Relaxed structures: Fm-3m HoTe(100) on P4/nmm ThOSe(001)

4 cells of HoTe(100) on 5 of ThOSe(001), with [01-1] along [120]; the film is strained by +4.7% and +4.7% in the plane and −1.2% along its normal. The learned potential PET-MAD placed the film on the substrate, for up to three pairs of terminations. DFT then relaxed up to 6 Å on each side of the interface, with the rest of the substrate held and the rest of the film rigid, and the same atoms of each slab alone.

The interface (16 Ho, 40 O, 40 Se, 16 Te and 40 Th atoms), relaxed in r2SCAN+rVV10:
152
Lattice="4.0301 8.0601 0 -8.0601 4.0301 0 0 0 51.84" pbc="T T F"
Se -6.048 4.033 6.613
Se -2.018 4.033 6.613
Se 2.012 4.033 6.613
Se -2.018 8.063 6.613
Se 2.012 8.063 6.613
Th 0 2.014 7.897
Th -4.03 6.044 7.897
Th 0 6.044 7.897
Th -4.03 10.074 7.897
Th 0 10.074 7.897
O -2.012 2.016 9.192
O -8.057 4.029 9.191
O -4.027 4.029 9.191
O 0.004 4.029 9.191
O -6.042 6.046 9.192
O -2.012 6.046 9.192
O 2.018 6.046 9.192
O -4.027 8.059 9.191
O 0.003 8.059 9.191
O -2.012 10.076 9.192
Th -6.045 4.032 10.513
Th -2.015 4.032 10.513
Th 2.015 4.032 10.513
Th -2.015 8.062 10.513
Th 2.015 8.062 10.513
Se -4.03 2.015 11.721
Se 0 2.015 11.721
Se -4.03 6.045 11.721
Se 0 6.045 11.721
Se -4.03 10.075 11.721
Se -6.045 4.03 13.663
Se -2.015 4.03 13.663
Se 2.015 4.03 13.663
Se -2.015 8.06 13.663
Se 2.015 8.06 13.663
Th -4.03 2.015 14.887
Th 0 2.015 14.887
Th -4.03 6.045 14.887
Th 0 6.045 14.887
Th -4.03 10.075 14.887
O 0 0 16.213
O -2.015 2.015 16.213
O -4.03 4.03 16.213
O 0 4.03 16.213
O -6.045 6.045 16.213
O -2.015 6.045 16.213
O 2.015 6.045 16.213
O -4.03 8.06 16.213
O 0 8.06 16.213
O -2.015 10.075 16.213
Th -6.045 4.03 17.539
Th -2.015 4.03 17.539
Th 2.015 4.03 17.539
Th -2.015 8.06 17.539
Th 2.015 8.06 17.539
Se -4.03 2.015 18.763
Se 0 2.015 18.763
Se -4.03 6.045 18.763
Se 0 6.045 18.763
Se -4.03 10.075 18.763
Se -6.045 4.03 20.705
Se -2.015 4.03 20.705
Se 2.015 4.03 20.705
Se -2.015 8.06 20.705
Se 2.015 8.06 20.705
Th -4.03 2.015 21.928
Th 0 2.015 21.928
Th -4.03 6.045 21.928
Th 0 6.045 21.928
Th -4.03 10.075 21.928
O 0 0 23.255
O -2.015 2.015 23.255
O -4.03 4.03 23.255
O 0 4.03 23.255
O -6.045 6.045 23.255
O -2.015 6.045 23.255
O 2.015 6.045 23.255
O -4.03 8.06 23.255
O 0 8.06 23.255
O -2.015 10.075 23.255
Th -6.045 4.03 24.581
Th -2.015 4.03 24.581
Th 2.015 4.03 24.581
Th -2.015 8.06 24.581
Th 2.015 8.06 24.581
Se -4.03 2.015 25.804
Se 0 2.015 25.804
Se -4.03 6.045 25.804
Se 0 6.045 25.804
Se -4.03 10.075 25.804
Se -6.045 4.03 27.746
Se -2.015 4.03 27.746
Se 2.015 4.03 27.746
Se -2.015 8.06 27.746
Se 2.015 8.06 27.746
Th -0.008 2.018 28.852
Th -0.001 6.049 28.872
Th -4.017 6.05 28.863
Th -4.027 10.061 28.863
Th -0.004 10.076 28.87
O -2.024 2.025 30.303
O 0.003 4.022 30.308
O -4.026 4.069 30.267
O -6.056 6.034 30.315
O -1.974 6.04 30.336
O 2.036 6.036 30.266
O -4.032 8.012 30.307
O 4.016 8.043 30.324
O 0.016 8.088 30.333
O -2.043 10.086 30.308
Th -6.044 4.033 31.482
Th -2.016 4.032 31.519
Th -6.044 8.052 31.501
Th 2.014 8.052 31.506
Th -2.013 8.06 31.583
Se -4.128 2.26 32.934
Se -0.076 1.973 32.991
Se 0.22 6.093 32.979
Se -4.154 9.827 33.03
Se -3.924 5.945 33.072
Ho -2.854 8.014 35.244
Ho -4.27 3.945 35.369
Ho 1.862 6.089 35.405
Ho -0.527 1.932 35.793
Te -1.436 4.982 35.828
Te -5.678 7.065 35.861
Te 0.606 8.886 35.869
Te -3.229 11.193 35.901
Te -4.394 3.994 38.662
Te 1.655 5.998 38.665
Te -2.324 8.003 38.661
Te -0.33 1.964 38.843
Ho -1.391 4.947 38.819
Ho -5.318 7.074 38.821
Ho 0.686 9.019 38.822
Ho -3.37 10.983 38.843
Te -1.33 5.011 41.725
Te -5.36 7.026 41.725
Te 0.685 9.041 41.725
Te -3.345 11.056 41.725
Ho -0.329 1.987 41.954
Ho -4.359 4.002 41.954
Ho 1.687 6.017 41.954
Ho -2.344 8.032 41.954
Ho -1.351 4.99 44.615
Ho -5.381 7.005 44.615
Ho 0.664 9.02 44.615
Ho -3.366 11.035 44.615
Te -0.34 1.967 45.083
Te -4.37 3.983 45.083
Te 1.675 5.998 45.083
Te -2.355 8.013 45.083

The strained slab of Fm-3m HoTe(100) alone (16 Ho and 16 Te atoms), relaxed in r2SCAN+rVV10:
32
Lattice="4.0301 8.0601 0 -8.0601 4.0301 0 0 0 23.04" pbc="T T F"
Te -1.491 5.027 6.815
Te -5.31 6.921 6.812
Te 0.734 8.936 6.813
Te -3.508 11.075 6.811
Ho -0.289 2.148 7.329
Ho -4.501 3.752 7.331
Ho 1.549 5.768 7.331
Ho -2.307 8.197 7.33
Ho -1.132 4.835 9.873
Ho -5.66 7.125 9.871
Ho 0.382 9.137 9.872
Ho -3.149 10.878 9.87
Te -0.457 1.76 10.177
Te -4.323 4.152 10.177
Te 1.722 6.169 10.178
Te -2.473 7.803 10.178
Te -1.383 4.97 12.948
Te -5.413 6.985 12.948
Te 0.632 9 12.948
Te -3.398 11.015 12.948
Ho -0.381 1.946 13.177
Ho -4.411 3.961 13.177
Ho 1.634 5.976 13.177
Ho -2.396 7.991 13.177
Ho -1.403 4.95 15.838
Ho -5.434 6.965 15.838
Ho 0.612 8.98 15.838
Ho -3.418 10.995 15.838
Te -0.393 1.927 16.305
Te -4.423 3.942 16.305
Te 1.623 5.957 16.305
Te -2.408 7.972 16.305
